Relaxed structures: Cmc21 Bi2GeO5(100) on Pna21 MgGeN2(010)

1 cell of Bi2GeO5(100) on 1 of MgGeN2(010), with [001] along [001]; the film is strained by +0.1% and −3.6% in the plane and +1.3% along its normal. The learned potential PET-MAD placed the film on the substrate, for up to three pairs of terminations. DFT then relaxed up to 6 Å on each side of the interface, with the rest of the substrate held and the rest of the film rigid, and the same atoms of each slab alone.

The interface (12 Bi, 18 Ge, 12 Mg, 24 N and 30 O atoms), relaxed in r2SCAN+rVV10:
96
Lattice="5.1618 0 0 0 5.4905 0 0 0 56" pbc="T T F"
N 3.082 2.248 6.765
Mg 5.083 2.253 6.924
N 0.708 0.36 7.04
Ge 2.46 0.684 7.201
N 3.285 5.142 8.445
Mg 2.57 3.246 8.493
Ge 5.141 5.087 8.55
N 0.475 3.3 8.659
N 0.487 0.559 10.076
Mg 2.586 0.473 10.246
Ge 5.115 2.349 10.188
N 3.26 2.425 10.308
N 0.681 3.075 11.725
Ge 2.541 3.15 11.848
Mg 0 5.024 11.83
N 3.069 4.941 11.963
N 3.069 2.195 13.369
Ge 2.541 0.405 13.485
Mg 0 2.278 13.502
N 0.681 0.33 13.607
N 3.262 5.161 15.021
Mg 2.58 3.212 15.127
Ge 5.122 5.086 15.144
N 0.488 3.295 15.26
N 0.488 0.55 16.666
Mg 2.58 0.467 16.799
Ge 5.122 2.34 16.781
N 3.262 2.415 16.904
N 0.681 3.075 18.318
Ge 2.541 3.15 18.441
Mg 0 5.024 18.423
N 3.069 4.941 18.556
N 3.069 2.195 19.962
Ge 2.541 0.405 20.078
Mg 0 2.278 20.095
N 0.683 0.331 20.199
N 3.262 5.155 21.613
Mg 2.578 3.205 21.705
Ge 5.12 5.093 21.735
N 0.487 3.305 21.862
N 0.492 0.569 23.245
Mg 2.575 0.437 23.414
Ge 5.122 2.35 23.386
N 3.263 2.373 23.465
N 0.678 3.134 24.912
Ge 2.517 3.159 24.931
Mg 5.134 5.095 24.991
N 3.079 4.879 25.164
O 3.04 2.158 26.388
O 0.489 0.618 26.591
Bi 2.531 0.207 27.177
Bi 5.116 2.534 27.381
O 4.197 1.125 28.837
O 1.655 2.215 28.794
O 3.835 3.931 29.679
O 1.256 4.874 29.748
Ge 2.172 3.34 29.983
Ge 4.753 5.45 29.986
O 4.595 0.484 31.634
O 2.06 2.8 31.63
Bi 2.207 0.404 32.628
Bi 4.789 2.883 32.625
O 0.847 1.609 33.923
O 3.428 1.683 33.925
O 0.847 4.354 33.938
O 3.427 4.421 33.938
Bi 4.787 0.141 35.236
Bi 2.206 3.147 35.237
O 4.452 3.417 36.361
O 1.872 5.365 36.358
Ge 2.153 0.607 37.901
O 3.871 1.108 37.902
O 1.29 2.181 37.904
Ge 4.735 2.681 37.903
O 4.454 3.416 39.446
O 1.873 5.36 39.443
Bi 4.789 0.138 40.565
Bi 2.207 3.15 40.568
O 0.847 1.609 41.878
O 3.427 1.676 41.878
O 0.847 4.354 41.863
O 3.428 4.428 41.865
Bi 2.206 0.402 43.177
Bi 4.787 2.886 43.175
O 4.605 0.438 44.167
O 2.023 2.86 44.165
Ge 2.131 3.325 45.839
Ge 4.713 5.464 45.841
O 3.767 3.958 46.169
O 1.186 4.83 46.173
O 4.112 1.208 46.89
O 1.532 2.089 46.889
Bi 2.351 0.592 48.436
Bi 4.931 2.709 48.431
O 3.04 2.354 49.249
O 0.459 0.95 49.251

The strained slab of Cmc21 Bi2GeO5(100) alone (12 Bi, 6 Ge and 30 O atoms), relaxed in r2SCAN+rVV10:
48
Lattice="5.1618 0 0 0 5.4905 0 0 0 36" pbc="T T F"
O 0.859 0.91 6.505
O 3.441 2.379 6.521
Bi 4.035 0.44 6.972
Bi 1.453 2.839 6.989
O 4.319 0.927 8.949
O 1.736 2.305 8.954
O 3.937 3.82 10.044
O 1.356 4.902 10.04
Ge 2.232 3.363 10.236
Ge 4.813 5.36 10.231
O 4.596 0.526 11.82
O 2.015 2.707 11.823
Bi 2.227 0.374 12.863
Bi 4.809 2.853 12.86
O 0.867 1.578 14.158
O 3.447 1.652 14.16
O 0.866 4.324 14.173
O 3.447 4.391 14.173
Bi 4.807 0.11 15.47
Bi 2.225 3.116 15.472
O 4.472 3.386 16.596
O 1.892 5.335 16.593
Ge 2.173 0.577 18.136
O 3.891 1.077 18.137
O 1.31 2.15 18.139
Ge 4.755 2.65 18.138
O 4.474 3.385 19.681
O 1.893 5.329 19.678
Bi 4.809 0.107 20.799
Bi 2.227 3.119 20.803
O 0.866 1.578 22.112
O 3.447 1.645 22.113
O 0.867 4.323 22.098
O 3.447 4.397 22.099
Bi 2.225 0.371 23.412
Bi 4.807 2.855 23.41
O 4.625 0.407 24.402
O 2.043 2.829 24.4
Ge 2.15 3.294 26.073
Ge 4.733 5.433 26.075
O 3.786 3.928 26.403
O 1.205 4.8 26.407
O 4.131 1.178 27.125
O 1.552 2.058 27.123
Bi 2.371 0.561 28.671
Bi 4.951 2.679 28.666
O 0.479 0.919 29.486
O 3.06 2.324 29.484

The interface (12 Bi, 18 Ge, 12 Mg, 24 N and 30 O atoms), relaxed in r2SCAN+rVV10:
96
Lattice="5.1618 0 0 0 5.4905 0 0 0 56" pbc="T T F"
N 0.663 3.072 6.784
Mg 5.101 4.936 6.934
N 3.093 4.948 7.068
Ge 2.328 3.316 7.202
N 3.085 2.194 8.439
Mg 5.147 2.266 8.533
Ge 2.533 0.418 8.553
N 0.681 0.328 8.672
N 3.261 5.176 10.093
Mg 2.581 3.223 10.234
Ge 5.119 5.089 10.218
N 0.478 3.295 10.328
N 0.488 0.55 11.738
Mg 2.58 0.467 11.871
Ge 5.122 2.34 11.853
N 3.262 2.415 11.976
N 0.681 3.075 13.39
Ge 2.541 3.15 13.513
Mg 0 5.024 13.495
N 3.069 4.941 13.628
N 3.069 2.195 15.034
Ge 2.541 0.405 15.15
Mg 0 2.278 15.167
N 0.681 0.33 15.272
N 3.262 5.161 16.686
Mg 2.58 3.212 16.792
Ge 5.122 5.086 16.809
N 0.488 3.295 16.925
N 0.488 0.55 18.331
Ge 5.122 2.34 18.446
Mg 2.58 0.467 18.464
N 3.262 2.415 18.569
N 0.681 3.075 19.983
Ge 2.541 3.15 20.106
Mg 0 5.024 20.088
N 3.065 4.938 20.216
N 3.065 2.188 21.624
Ge 2.54 0.399 21.739
Mg 5.155 2.285 21.746
N 0.682 0.338 21.874
N 3.268 5.122 23.253
Mg 2.568 3.177 23.413
Ge 5.119 5.103 23.416
N 0.487 3.318 23.494
N 0.508 0.588 24.939
Ge 5.04 2.342 24.936
Mg 2.57 0.382 25.018
N 3.242 2.308 25.157
O 0.521 3.273 26.389
O 3.067 4.861 26.618
Bi 2.571 2.876 27.217
Bi 5.1 5.174 27.369
O 4.283 3.512 28.705
O 1.589 4.56 28.931
O 3.86 0.885 29.582
O 1.283 1.794 29.737
Ge 4.795 2.402 29.934
Ge 2.212 0.274 29.979
O 4.601 2.957 31.565
O 2.179 5.304 31.654
Bi 2.253 2.885 32.603
Bi 4.835 5.364 32.6
O 0.892 1.345 33.913
O 3.473 1.412 33.913
O 0.893 4.09 33.898
O 3.473 4.164 33.9
Bi 2.252 0.137 35.212
Bi 4.833 2.622 35.21
O 4.498 0.407 36.337
O 1.918 2.356 36.333
Ge 2.199 3.088 37.876
O 3.917 3.589 37.877
O 1.336 4.662 37.879
Ge 4.781 5.162 37.878
O 4.5 0.406 39.421
O 1.919 2.35 39.418
Bi 2.253 0.14 40.543
Bi 4.835 2.619 40.54
O 0.893 1.344 41.838
O 3.473 1.419 41.84
O 0.892 4.09 41.853
O 3.473 4.157 41.853
Bi 2.252 2.883 43.152
Bi 4.833 5.367 43.15
O 4.651 2.919 44.142
O 2.069 5.341 44.14
Ge 2.177 0.315 45.813
Ge 4.759 2.454 45.816
O 3.812 0.949 46.144
O 1.232 1.821 46.148
O 4.157 3.689 46.865
O 1.578 4.57 46.864
Bi 2.397 3.073 48.411
Bi 4.977 5.19 48.406
O 0.505 3.431 49.226
O 3.086 4.835 49.224
